Relaxed surfaces of Tm2O3 (Ia-3)

Miller indices refer to the conventional cell with roughly a = 10.4 Å. A slab's termination, or an adsorbate's site, needn't be the most stable one. Unless it was free, the lattice is the bulk crystal's, which may come from another functional.

A (111) slab (72 O and 48 Tm atoms), relaxed in r2SCAN:
120
Lattice="14.6863 0 0 7.3431 12.7187 0 0 0 23.3732" pbc="T T F"
O 14.707 2.037 7.733
O 9.097 11.682 7.733
O 20.254 11.718 7.733
O 3.741 1.9 8.047
O 11.171 2.29 8.047
O 7.118 8.529 8.047
O 7.159 2.187 8.181
O 9.213 5.107 8.181
O 12.691 5.081 8.192
O 5.657 5.425 8.181
O 18.627 8.45 8.192
O 12.741 11.906 8.192
Tm 0 0 8.475
Tm 9.192 2.941 8.543
Tm 5.294 3.287 8.543
Tm 7.543 6.49 8.543
Tm 11.366 0.19 8.625
Tm 1.825 2.781 8.625
Tm 8.839 9.748 8.625
Tm 7.244 0.076 8.772
Tm 13.095 3.045 8.766
Tm 10.998 6.235 8.772
Tm 3.787 6.407 8.772
Tm 20.188 9.818 8.766
Tm 10.776 12.574 8.766
Tm 14.366 6.18 8.989
Tm 16.838 9.352 8.989
Tm 12.855 9.906 8.989
O 16.314 7.172 9.079
O 12.74 7.723 9.079
O 15.004 10.542 9.079
O 9.295 0.734 9.359
O 3.331 4.302 9.359
O 9.403 7.683 9.359
O 15.035 4.173 9.518
O 10.783 10.33 9.518
O 18.241 10.934 9.518
O 12.974 0.924 9.791
O 1.656 1.021 9.791
O 7.399 10.774 9.791
O 5.651 3.176 10.663
O 9.11 3.305 10.663
O 7.269 6.237 10.663
O 7.006 0.066 10.896
O 11.126 6.035 10.896
O 3.897 6.618 10.896
O 12.712 3.448 11.041
O 20.031 9.284 11.041
O 11.317 12.705 11.041
O 14.393 6.406 11.119
O 16.628 9.262 11.119
O 13.037 9.77 11.119
Tm 8.939 1.163 11.478
Tm 3.881 4.396 11.478
Tm 16.48 7.083 11.5
Tm 9.21 7.16 11.478
Tm 12.58 7.624 11.5
Tm 14.999 10.731 11.5
Tm 7.343 4.24 11.687
Tm 14.686 4.24 11.687
Tm 11.015 10.599 11.687
Tm 18.358 10.599 11.687
Tm 2.106 0.855 11.873
Tm 5.476 1.319 11.895
Tm 12.892 1.397 11.873
Tm 10.806 4.083 11.895
Tm 5.747 7.317 11.895
Tm 7.031 10.467 11.873
O 14.98 2.073 12.254
O 16.661 5.031 12.332
O 10.713 8.493 12.332
O 8.992 11.428 12.254
O 16.685 11.913 12.332
O 20.087 11.936 12.254
O 10.789 1.861 12.477
O 3.56 2.445 12.477
O 7.68 8.413 12.477
O 7.418 2.242 12.71
O 5.576 5.174 12.71
O 9.036 5.303 12.71
O 13.03 7.458 13.582
O 16.399 7.555 13.582
O 14.63 10.424 13.582
O 14.337 4.306 13.856
O 18.475 10.264 13.856
O 11.247 10.868 13.856
O 5.283 0.796 14.014
O 11.355 4.177 14.014
O 5.391 7.745 14.014
O 1.946 0.756 14.294
O 13.059 1.307 14.294
O 7.025 10.655 14.294
Tm 15.006 2.299 14.384
Tm 9.174 11.292 14.384
Tm 19.878 11.846 14.384
Tm 10.899 2.072 14.602
Tm 3.688 2.244 14.602
Tm 16.277 5.434 14.608
Tm 7.442 8.403 14.602
Tm 11.254 8.624 14.608
Tm 16.528 11.379 14.608
Tm 12.861 5.698 14.749
Tm 18.007 8.289 14.749
Tm 13.19 11.45 14.749
Tm 7.143 1.989 14.83
Tm 9.393 5.192 14.83
Tm 5.494 5.538 14.83
Tm 14.686 8.479 14.898
O 10.746 0.029 15.182
O 9.029 3.054 15.192
O 1.996 3.398 15.182
O 5.473 3.372 15.192
O 7.527 6.293 15.192
O 9.288 9.291 15.182
O 18.202 6.189 15.326
O 10.945 6.579 15.326
O 14.912 12.669 15.326
O 14.665 6.442 15.64
O 12.932 9.516 15.64
O 16.461 9.48 15.64

A (111) slab with OH added as an adsorbate (1 H, 73 O and 48 Tm atoms, net moment 0.9 μB), relaxed in r2SCAN with the first 62 atoms held:
122
Lattice="14.6863 0 0 7.3431 12.7187 0 0 0 23.3732" pbc="T T F"
O 14.707 2.037 6.483
O 9.097 11.682 6.483
O 20.254 11.718 6.483
O 3.741 1.9 6.797
O 11.171 2.29 6.797
O 7.118 8.529 6.797
O 7.159 2.187 6.931
O 9.213 5.107 6.931
O 12.691 5.081 6.942
O 5.657 5.425 6.931
O 18.627 8.45 6.942
O 12.741 11.906 6.942
Tm 0 0 7.225
Tm 9.192 2.941 7.293
Tm 5.294 3.287 7.293
Tm 7.543 6.49 7.293
Tm 11.366 0.19 7.375
Tm 1.825 2.781 7.375
Tm 8.839 9.748 7.375
Tm 7.244 0.076 7.522
Tm 13.095 3.045 7.516
Tm 10.998 6.235 7.522
Tm 3.787 6.407 7.522
Tm 20.188 9.818 7.516
Tm 10.776 12.574 7.516
Tm 14.366 6.18 7.739
Tm 16.838 9.352 7.739
Tm 12.855 9.906 7.739
O 16.314 7.172 7.829
O 12.74 7.723 7.829
O 15.004 10.542 7.829
O 9.295 0.734 8.109
O 3.331 4.302 8.109
O 9.403 7.683 8.109
O 15.035 4.173 8.268
O 10.783 10.33 8.268
O 18.241 10.934 8.268
O 12.974 0.924 8.541
O 1.656 1.021 8.541
O 7.399 10.774 8.541
O 5.651 3.176 9.413
O 9.11 3.305 9.413
O 7.269 6.237 9.413
O 7.006 0.066 9.646
O 11.126 6.035 9.646
O 3.897 6.618 9.646
O 12.712 3.448 9.791
O 20.031 9.284 9.791
O 11.317 12.705 9.791
O 14.393 6.406 9.869
O 16.628 9.262 9.869
O 13.037 9.77 9.869
Tm 8.939 1.163 10.228
Tm 3.881 4.396 10.228
Tm 9.21 7.16 10.228
Tm 16.48 7.083 10.25
Tm 12.58 7.624 10.25
Tm 14.999 10.731 10.25
Tm 7.343 4.24 10.437
Tm 14.686 4.24 10.437
Tm 11.015 10.599 10.437
Tm 18.358 10.599 10.437
Tm 12.884 1.389 10.64
Tm 10.803 4.07 10.618
Tm 5.748 7.316 10.642
Tm 7.033 10.467 10.621
Tm 2.07 0.883 10.652
Tm 5.468 1.319 10.65
O 8.992 11.439 11.015
O 20.082 11.9 10.974
O 14.974 2.113 11.053
O 16.676 5.045 11.08
O 10.727 8.487 11.097
O 16.679 11.911 11.085
O 3.554 2.445 11.233
O 7.682 8.412 11.227
O 10.804 1.886 11.266
O 8.999 5.317 11.448
O 7.411 2.244 11.458
O 5.571 5.178 11.46
O 16.395 7.572 12.33
O 14.619 10.43 12.333
O 13.004 7.382 12.389
O 14.363 4.39 12.565
O 18.452 10.267 12.61
O 11.245 10.859 12.613
O 11.303 4.284 12.673
O 5.276 0.794 12.77
O 5.385 7.755 12.763
O 13.087 1.2 12.894
O 7.03 10.641 13.05
O 1.908 0.77 13.092
Tm 9.171 11.308 13.143
Tm 19.881 11.844 13.115
Tm 14.879 2.393 13.246
Tm 16.305 5.439 13.323
Tm 7.437 8.405 13.348
Tm 3.657 2.235 13.358
Tm 11.267 8.608 13.355
Tm 16.543 11.427 13.357
Tm 11.096 2.178 13.481
Tm 18.003 8.304 13.501
Tm 13.186 11.464 13.503
Tm 7.174 2.005 13.578
Tm 9.362 5.173 13.557
Tm 5.491 5.531 13.579
Tm 14.671 8.49 13.618
Tm 12.849 5.508 13.667
O 10.771 0.077 13.932
O 9.072 3.061 13.948
O 1.985 3.423 13.927
O 5.475 3.369 13.935
O 7.512 6.292 13.946
O 9.298 9.276 13.932
O 18.205 6.204 14.075
O 10.932 6.559 14.124
O 14.908 12.678 14.08
O 14.694 6.449 14.406
O 12.931 9.517 14.389
O 16.446 9.498 14.382
O 12.875 3.322 14.713
H 12.964 3.241 15.667

A (111) slab with OH added as an adsorbate (1 H, 73 O and 48 Tm atoms, net moment 0.9 μB), relaxed in r2SCAN with the first 62 atoms held:
122
Lattice="14.6863 0 0 7.3431 12.7187 0 0 0 23.3732" pbc="T T F"
O 14.707 2.037 6.483
O 9.097 11.682 6.483
O 20.254 11.718 6.483
O 3.741 1.9 6.797
O 11.171 2.29 6.797
O 7.118 8.529 6.797
O 7.159 2.187 6.931
O 9.213 5.107 6.931
O 12.691 5.081 6.942
O 5.657 5.425 6.931
O 18.627 8.45 6.942
O 12.741 11.906 6.942
Tm 0 0 7.225
Tm 9.192 2.941 7.293
Tm 5.294 3.287 7.293
Tm 7.543 6.49 7.293
Tm 11.366 0.19 7.375
Tm 1.825 2.781 7.375
Tm 8.839 9.748 7.375
Tm 7.244 0.076 7.522
Tm 13.095 3.045 7.516
Tm 10.998 6.235 7.522
Tm 3.787 6.407 7.522
Tm 20.188 9.818 7.516
Tm 10.776 12.574 7.516
Tm 14.366 6.18 7.739
Tm 16.838 9.352 7.739
Tm 12.855 9.906 7.739
O 16.314 7.172 7.829
O 12.74 7.723 7.829
O 15.004 10.542 7.829
O 9.295 0.734 8.109
O 3.331 4.302 8.109
O 9.403 7.683 8.109
O 15.035 4.173 8.268
O 10.783 10.33 8.268
O 18.241 10.934 8.268
O 12.974 0.924 8.541
O 1.656 1.021 8.541
O 7.399 10.774 8.541
O 5.651 3.176 9.413
O 9.11 3.305 9.413
O 7.269 6.237 9.413
O 7.006 0.066 9.646
O 11.126 6.035 9.646
O 3.897 6.618 9.646
O 12.712 3.448 9.791
O 20.031 9.284 9.791
O 11.317 12.705 9.791
O 14.393 6.406 9.869
O 16.628 9.262 9.869
O 13.037 9.77 9.869
Tm 8.939 1.163 10.228
Tm 3.881 4.396 10.228
Tm 9.21 7.16 10.228
Tm 16.48 7.083 10.25
Tm 12.58 7.624 10.25
Tm 14.999 10.731 10.25
Tm 7.343 4.24 10.437
Tm 14.686 4.24 10.437
Tm 11.015 10.599 10.437
Tm 18.358 10.599 10.437
Tm 2.112 0.857 10.638
Tm 5.478 1.322 10.635
Tm 12.888 1.401 10.637
Tm 10.802 4.083 10.635
Tm 5.749 7.313 10.635
Tm 7.029 10.461 10.637
O 14.98 2.057 11.03
O 8.977 11.436 11.029
O 20.102 11.945 11.029
O 16.657 5.034 11.087
O 10.717 8.495 11.087
O 16.684 11.909 11.087
O 10.75 1.883 11.203
O 3.599 2.467 11.203
O 7.68 8.368 11.203
O 7.421 2.246 11.459
O 5.578 5.169 11.459
O 9.031 5.303 11.459
O 13.031 7.46 12.334
O 16.396 7.555 12.334
O 14.632 10.422 12.334
O 14.33 4.282 12.635
O 18.499 10.269 12.634
O 11.23 10.886 12.635
O 5.311 0.801 12.764
O 11.337 4.199 12.764
O 5.382 7.718 12.764
O 2.095 0.797 12.896
O 12.948 1.417 12.895
O 6.986 10.505 12.895
Tm 15.014 2.129 13.213
Tm 9.023 11.37 13.213
Tm 20.022 11.939 13.213
Tm 10.887 2.073 13.318
Tm 3.695 2.253 13.318
Tm 16.257 5.39 13.348
Tm 7.447 8.392 13.318
Tm 11.226 8.664 13.347
Tm 16.577 11.384 13.348
Tm 12.856 5.691 13.493
Tm 18.016 8.289 13.493
Tm 13.187 11.459 13.493
Tm 7.152 2 13.577
Tm 9.378 5.194 13.577
Tm 5.5 5.525 13.577
Tm 14.687 8.479 13.625
O 10.789 0.028 13.939
O 9.017 3.072 13.948
O 1.973 3.361 13.939
O 5.495 3.374 13.948
O 7.518 6.273 13.948
O 9.268 9.329 13.939
O 18.192 6.168 14.063
O 10.932 6.599 14.063
O 14.936 12.671 14.063
O -0.001 0 14.442
O 14.66 6.439 14.386
O 12.933 9.522 14.386
O 16.466 9.476 14.386
H 22.024 12.717 15.402

A (111) slab with OH added as an adsorbate (1 H, 73 O and 48 Tm atoms, net moment 1 μB), relaxed in HSE06+D4 with the first 62 atoms held:
122
Lattice="14.6863 0 0 7.3431 12.7187 0 0 0 23.3732" pbc="T T F"
O 14.707 2.037 6.483
O 9.097 11.682 6.483
O 20.254 11.718 6.483
O 3.741 1.9 6.797
O 11.171 2.29 6.797
O 7.118 8.529 6.797
O 7.159 2.187 6.931
O 9.213 5.107 6.931
O 12.691 5.081 6.942
O 5.657 5.425 6.931
O 18.627 8.45 6.942
O 12.741 11.906 6.942
Tm 0 0 7.225
Tm 9.192 2.941 7.293
Tm 5.294 3.287 7.293
Tm 7.543 6.49 7.293
Tm 11.366 0.19 7.375
Tm 1.825 2.781 7.375
Tm 8.839 9.748 7.375
Tm 7.244 0.076 7.522
Tm 13.095 3.045 7.516
Tm 10.998 6.235 7.522
Tm 3.787 6.407 7.522
Tm 20.188 9.818 7.516
Tm 10.776 12.574 7.516
Tm 14.366 6.18 7.739
Tm 16.838 9.352 7.739
Tm 12.855 9.906 7.739
O 16.314 7.172 7.829
O 12.74 7.723 7.829
O 15.004 10.542 7.829
O 9.295 0.734 8.109
O 3.331 4.302 8.109
O 9.403 7.683 8.109
O 15.035 4.173 8.268
O 10.783 10.33 8.268
O 18.241 10.934 8.268
O 12.974 0.924 8.541
O 1.656 1.021 8.541
O 7.399 10.774 8.541
O 5.651 3.176 9.413
O 9.11 3.305 9.413
O 7.269 6.237 9.413
O 7.006 0.066 9.646
O 11.126 6.035 9.646
O 3.897 6.618 9.646
O 12.712 3.448 9.791
O 20.031 9.284 9.791
O 11.317 12.705 9.791
O 14.393 6.406 9.869
O 16.628 9.262 9.869
O 13.037 9.77 9.869
Tm 8.939 1.163 10.228
Tm 3.881 4.396 10.228
Tm 9.21 7.16 10.228
Tm 16.48 7.083 10.25
Tm 12.58 7.624 10.25
Tm 14.999 10.731 10.25
Tm 7.343 4.24 10.437
Tm 14.686 4.24 10.437
Tm 11.015 10.599 10.437
Tm 18.358 10.599 10.437
Tm 2.106 0.853 10.606
Tm 5.472 1.321 10.627
Tm 12.892 1.355 10.633
Tm 10.808 4.074 10.628
Tm 5.771 7.316 10.583
Tm 7.041 10.461 10.625
O 14.97 2.066 11
O 9.025 11.437 10.962
O 20.044 11.907 11.048
O 16.661 5.063 11.098
O 10.724 8.485 11.081
O 16.662 11.926 11.075
O 10.795 1.85 11.215
O 3.559 2.444 11.209
O 7.663 8.417 11.239
O 7.416 2.231 11.445
O 5.583 5.132 11.427
O 9.039 5.294 11.442
O 13.026 7.427 12.317
O 14.648 10.402 12.326
O 16.464 7.636 12.397
O 14.341 4.3 12.597
O 5.365 7.643 12.625
O 18.347 10.25 12.574
O 11.25 10.843 12.596
O 5.281 0.775 12.741
O 11.359 4.162 12.745
O 7.093 10.729 12.88
O 1.955 0.758 13.028
O 13.067 1.262 13.08
Tm 15.003 2.286 13.119
Tm 9.169 11.294 13.091
Tm 16.516 11.463 13.249
Tm 19.861 11.699 13.217
Tm 10.931 2.06 13.328
Tm 3.684 2.233 13.323
Tm 11.187 8.611 13.346
Tm 16.312 5.453 13.357
Tm 7.278 8.502 13.444
Tm 5.523 5.505 13.532
Tm 12.842 5.658 13.479
Tm 14.607 8.4 13.527
Tm 13.177 11.428 13.467
Tm 7.144 1.983 13.551
Tm 9.361 5.201 13.553
Tm 18.286 8.284 13.589
O 10.724 0.017 13.894
O 9.03 3.047 13.901
O 5.484 3.346 13.909
O 2.005 3.404 13.891
O 7.505 6.314 13.916
O 9.233 9.294 13.912
O 10.937 6.56 14.041
O 14.902 12.652 14.041
O 3.564 6.176 14.083
O 12.93 9.483 14.34
O 14.651 6.433 14.356
O 16.445 9.471 14.428
O 20.059 9.417 14.7
H 20.095 9.521 15.651

A (111) slab (72 O and 48 Tm atoms), relaxed in HSE06+D4 with the first 62 atoms held:
120
Lattice="14.6863 0 0 7.3431 12.7187 0 0 0 23.3732" pbc="T T F"
O 14.707 2.037 6.483
O 9.097 11.682 6.483
O 20.254 11.718 6.483
O 3.741 1.9 6.797
O 11.171 2.29 6.797
O 7.118 8.529 6.797
O 7.159 2.187 6.931
O 9.213 5.107 6.931
O 12.691 5.081 6.942
O 5.657 5.425 6.931
O 18.627 8.45 6.942
O 12.741 11.906 6.942
Tm 0 0 7.225
Tm 9.192 2.941 7.293
Tm 5.294 3.287 7.293
Tm 7.543 6.49 7.293
Tm 11.366 0.19 7.375
Tm 1.825 2.781 7.375
Tm 8.839 9.748 7.375
Tm 7.244 0.076 7.522
Tm 13.095 3.045 7.516
Tm 10.998 6.235 7.522
Tm 3.787 6.407 7.522
Tm 20.188 9.818 7.516
Tm 10.776 12.574 7.516
Tm 14.366 6.18 7.739
Tm 16.838 9.352 7.739
Tm 12.855 9.906 7.739
O 16.314 7.172 7.829
O 12.74 7.723 7.829
O 15.004 10.542 7.829
O 9.295 0.734 8.109
O 3.331 4.302 8.109
O 9.403 7.683 8.109
O 15.035 4.173 8.268
O 10.783 10.33 8.268
O 18.241 10.934 8.268
O 12.974 0.924 8.541
O 1.656 1.021 8.541
O 7.399 10.774 8.541
O 5.651 3.176 9.413
O 9.11 3.305 9.413
O 7.269 6.237 9.413
O 7.006 0.066 9.646
O 11.126 6.035 9.646
O 3.897 6.618 9.646
O 12.712 3.448 9.791
O 20.031 9.284 9.791
O 11.317 12.705 9.791
O 14.393 6.406 9.869
O 16.628 9.262 9.869
O 13.037 9.77 9.869
Tm 8.939 1.163 10.228
Tm 3.881 4.396 10.228
Tm 9.21 7.16 10.228
Tm 16.48 7.083 10.25
Tm 12.58 7.624 10.25
Tm 14.999 10.731 10.25
Tm 7.343 4.24 10.437
Tm 14.686 4.24 10.437
Tm 11.015 10.599 10.437
Tm 18.358 10.599 10.437
Tm 2.107 0.854 10.611
Tm 5.475 1.32 10.631
Tm 12.894 1.398 10.611
Tm 10.806 4.082 10.631
Tm 5.748 7.317 10.631
Tm 7.029 10.467 10.611
O 14.98 2.073 10.992
O 8.991 11.428 10.992
O 20.088 11.937 10.992
O 16.66 5.032 11.071
O 10.714 8.494 11.071
O 16.685 11.912 11.071
O 10.792 1.863 11.209
O 3.56 2.441 11.209
O 7.677 8.415 11.209
O 7.414 2.24 11.444
O 5.577 5.178 11.444
O 9.039 5.3 11.444
O 13.027 7.46 12.32
O 16.399 7.552 12.32
O 14.633 10.426 12.32
O 14.338 4.302 12.595
O 18.478 10.266 12.595
O 11.243 10.869 12.595
O 5.281 0.797 12.746
O 11.356 4.175 12.746
O 5.393 7.747 12.746
O 1.944 0.753 13.027
O 13.062 1.307 13.027
O 7.023 10.658 13.027
Tm 15.009 2.298 13.113
Tm 9.172 11.29 13.113
Tm 19.878 11.849 13.113
Tm 10.899 2.072 13.326
Tm 3.688 2.243 13.326
Tm 16.276 5.434 13.339
Tm 7.442 8.403 13.326
Tm 11.255 8.625 13.339
Tm 16.528 11.378 13.339
Tm 12.861 5.698 13.472
Tm 18.007 8.288 13.472
Tm 13.191 11.451 13.472
Tm 7.14 1.987 13.555
Tm 9.395 5.189 13.555
Tm 5.494 5.542 13.555
Tm 14.686 8.479 13.624
O 10.746 0.032 13.898
O 9.028 3.052 13.906
O 1.997 3.396 13.898
O 5.472 3.374 13.906
O 7.529 6.292 13.906
O 9.286 9.291 13.898
O 18.204 6.19 14.04
O 10.945 6.577 14.04
O 14.91 12.67 14.04
O 14.661 6.442 14.359
O 12.934 9.52 14.359
O 16.463 9.476 14.359
